Relaxed surfaces of Au2K2Pd (Cmce)

Miller indices refer to the conventional cell with roughly a = 5.6 Å, b = 11.1 Å, c = 8.7 Å. A slab's termination, or an adsorbate's site, needn't be the most stable one. Unless it was free, the lattice is the bulk crystal's, which may come from another functional.

A (010) slab (12 Au, 12 K and 6 Pd atoms), relaxed in r2SCAN+rVV10:
30
Lattice="5.4695 0 0 0 8.626 0 0 0 30.0214" pbc="T T F"
K 2.735 4.896 7.779
K 0 8.043 7.779
Au 1.367 2.157 8.769
Au 4.102 2.157 8.769
Pd 2.735 0.008 9.606
Pd 0 4.305 9.606
Au 1.367 6.47 10.36
Au 4.102 6.47 10.36
K 0 0.778 11.396
K 2.735 3.535 11.396
K 0 5.097 13.191
K 2.735 7.842 13.191
Au 1.367 2.157 14.183
Au 4.102 2.157 14.183
Pd 0 0 15.011
Pd 2.735 4.313 15.011
Au 1.367 6.47 15.838
Au 4.102 6.47 15.838
K 2.735 0.784 16.831
K 0 3.529 16.831
K 2.735 5.091 18.626
K 0 7.848 18.626
Au 1.367 2.157 19.661
Au 4.102 2.157 19.661
Pd 0 4.321 20.416
Pd 2.735 8.618 20.416
Au 1.367 6.47 21.252
Au 4.102 6.47 21.252
K 0 0.583 22.242
K 2.735 3.73 22.242

A (041) slab (16 Au, 16 K and 8 Pd atoms), relaxed in r2SCAN+rVV10 with the first 19 atoms held:
40
Lattice="5.4695 0 0 2.7348 18.0869 0 0 0 27.2333" pbc="T T F"
K 5.47 15.398 11.682
K 2.735 1.976 12.136
Au 1.367 5.066 12.166
Au 4.102 5.066 12.166
Pd 2.735 7.376 12.321
Au 4.102 9.686 12.477
Au 6.837 9.686 12.477
K 2.735 12.777 12.507
K 2.735 17.441 12.961
Pd 5.47 3.262 13.617
K 5.47 7.17 14.272
K 5.47 11.835 14.726
Au 4.102 14.925 14.756
Au 6.837 14.925 14.756
Pd 5.47 17.235 14.912
Au 1.367 1.458 15.067
Au 4.102 1.458 15.067
K 2.735 4.549 15.098
K 2.735 9.213 15.551
K 5.47 15.749 7.839
K 2.735 10.42 9.517
Au 4.106 13.351 9.61
Au 6.833 13.351 9.61
Pd 2.735 15.661 9.77
K 5.47 2.929 9.882
Au 4.124 17.966 9.889
Au 6.815 17.966 9.889
K 5.47 7.475 10.455
Pd 5.47 11.511 11.04
Pd 2.735 13.108 16.185
K 2.735 17.151 16.783
Au 1.345 6.713 17.357
Au 4.124 6.713 17.357
Pd 5.47 9.017 17.362
K 5.47 3.517 17.466
Au 4.099 11.303 17.658
Au 6.84 11.303 17.658
K 5.47 14.223 17.718
Pd 2.735 4.752 18.404
K 2.735 8.798 19.398

A (021) slab (24 Au, 24 K and 12 Pd atoms), relaxed in r2SCAN+rVV10:
60
Lattice="10.5542 0 0 -2.8345 10.5655 0 0 0 29.349" pbc="T T F"
Pd 0.146 0.041 8.1
K 3.925 9.572 8.147
K 5.299 4.23 8.207
K 0.759 3.068 8.744
K -0.647 8.288 8.73
Au 8.805 1.001 9.646
Au 6.696 8.823 9.636
Au 7.396 6.193 9.747
Au 8.093 3.63 9.756
Pd 4.827 6.979 10.126
Pd 6.273 1.665 10.164
Au 3.691 2.399 10.441
Au 2.961 5.048 10.423
Au 2.254 7.685 10.41
Au 1.568 10.327 10.429
K 1.186 0.316 11.252
K -0.228 5.603 11.345
K 5.779 4.389 12.042
K 4.408 9.671 12.012
Pd 0.645 8.664 12.341
Pd 2.083 3.394 12.362
K 8.815 2.356 12.744
K 7.394 7.656 12.736
K 4.359 1.153 13.422
K 2.935 6.468 13.42
Au 1.121 1.714 14.231
Au 0.415 4.355 14.25
Au -0.298 7.003 14.248
Au -1.007 9.641 14.23
Pd 8.407 5.087 14.674
Pd 6.99 10.37 14.674
Au 7.268 0.533 15.119
Au 6.558 3.171 15.101
Au 5.845 5.819 15.099
Au 5.139 8.46 15.118
K 3.325 3.706 15.929
K 1.901 9.021 15.927
K 9.42 2.518 16.613
K 8 7.818 16.605
Pd 5.615 1.51 17.008
Pd 4.177 6.78 16.987
K 1.852 0.503 17.337
K 0.481 5.785 17.307
K 6.489 4.571 18.004
K 5.075 9.858 18.097
Au 4.006 2.489 18.939
Au 3.299 5.126 18.926
Au 2.569 7.774 18.908
Au 1.858 10.412 18.92
Pd 1.433 3.195 19.223
Pd -0.013 8.509 19.185
Au 9.418 3.981 19.602
Au 8.721 6.544 19.593
Au 10.118 1.351 19.713
Au 8.009 9.173 19.703
K 6.907 1.886 20.619
K 5.501 7.106 20.605
K 0.961 5.944 21.142
K 2.335 0.602 21.202
Pd 6.114 10.133 21.249
